Relaxed crystal structures

LiCoC4O4 (P-43m), relaxed in r2SCAN+rVV10:
{"group": "P-43m", "cell": {"a": 5.532}, "sites": [["Li", "1a", 0, 0, 0], ["Co", "1b", 0.5, 0.5, 0.5], ["C", "4e", 0.3195, 0.3195, 0.3195], ["O", "4e", 0.1982, 0.1982, 0.1982]]}

RbLiO (Cmce), relaxed in r2SCAN+rVV10:
{"group": "Cmce", "cell": {"a": 9.171, "b": 6.437, "c": 6.464}, "sites": [["Rb", "8d", 0.1782, 0, 0], ["Li", "8f", 0, 0.1241, 0.375], ["O", "8f", 0, 0.3304, 0.1671]]}

CsLiO (Cmce), relaxed in r2SCAN+rVV10:
{"group": "Cmce", "cell": {"a": 11.081, "b": 6.464, "c": 6.476}, "sites": [["Cs", "8d", 0.16, 0, 0], ["Li", "8f", 0, 0.121, 0.3785], ["O", "8f", 0, 0.329, 0.1698]]}

CsLiO (P21/c), relaxed in r2SCAN+rVV10:
{"group": "P2_1/c", "cell": {"a": 6.502, "b": 6.199, "c": 6.471, "beta": 118.91}, "sites": [["Cs", "4e", 0.1861, 0.0503, 0.3316], ["Li", "4e", 0.4529, 0.6188, 0.3523], ["O", "4e", 0.4226, 0.6667, 0.6277]]}

Rb4NaLi3O4 (Cm), relaxed in r2SCAN+rVV10:
{"group": "Cm", "cell": {"a": 6.661, "b": 9.045, "c": 6.727, "beta": 91.39}, "sites": [["Rb", "4b", 0.99, 0.1832, 0.01], ["Rb", "4b", 0.4874, 0.1784, 0.5197], ["Na", "2a", 0.1102, 0, 0.3849], ["Li", "2a", 0.8547, 0, 0.6519], ["Li", "2a", 0.366, 0, 0.8903], ["Li", "2a", 0.6131, 0, 0.1404], ["O", "2a", 0.3346, 0, 0.1642], ["O", "2a", 0.657, 0, 0.8507], ["O", "2a", 0.1481, 0, 0.7066], ["O", "2a", 0.7862, 0, 0.3652]]}

Rb4NaLi3O4 (P-42m), relaxed in r2SCAN:
{"group": "P-42m", "cell": {"a": 5.206, "c": 7.128}, "sites": [["Na", "1a", 0, 0, 0], ["Li", "1d", 0.5, 0.5, 0], ["Li", "2e", 0.5, 0, 0], ["O", "4n", 0.2652, 0.2652, 0.1512], ["Rb", "4n", 0.2544, 0.2544, 0.6792]]}

RbKLi2O2 (P4/nmm), relaxed in r2SCAN+rVV10:
{"group": "P4/nmm", "origin": 2, "cell": {"a": 3.536, "c": 13.227}, "sites": [["Rb", "2c", 0.25, 0.25, 0.099], ["K", "2c", 0.25, 0.25, 0.5735], ["Li", "4f", 0.75, 0.25, 0.2701], ["O", "2c", 0.25, 0.25, 0.3469], ["O", "2c", 0.25, 0.25, 0.8057]]}

RbKLi2O2 (Pcca), relaxed in r2SCAN+rVV10:
{"group": "Pcca", "cell": {"a": 6.417, "b": 8.832, "c": 6.385}, "sites": [["Rb", "4c", 0, 0.0748, 0.25], ["K", "4c", 0, 0.4313, 0.25], ["Li", "8f", 0.3743, 0.2606, 0.3747], ["O", "8f", 0.1669, 0.2612, 0.5802]]}

RbKLi2O2 (C2/m), relaxed in r2SCAN+rVV10:
{"group": "C2/m", "cell": {"a": 6.396, "b": 8.861, "c": 6.413, "beta": 90.13}, "sites": [["Rb", "4g", 0, 0.1834, 0], ["K", "4h", 0, 0.3283, 0.5], ["Li", "4i", 0.1245, 0, 0.375], ["Li", "4i", 0.3752, 0, 0.874], ["O", "4i", 0.333, 0, 0.1701], ["O", "4i", 0.1723, 0, 0.6649]]}
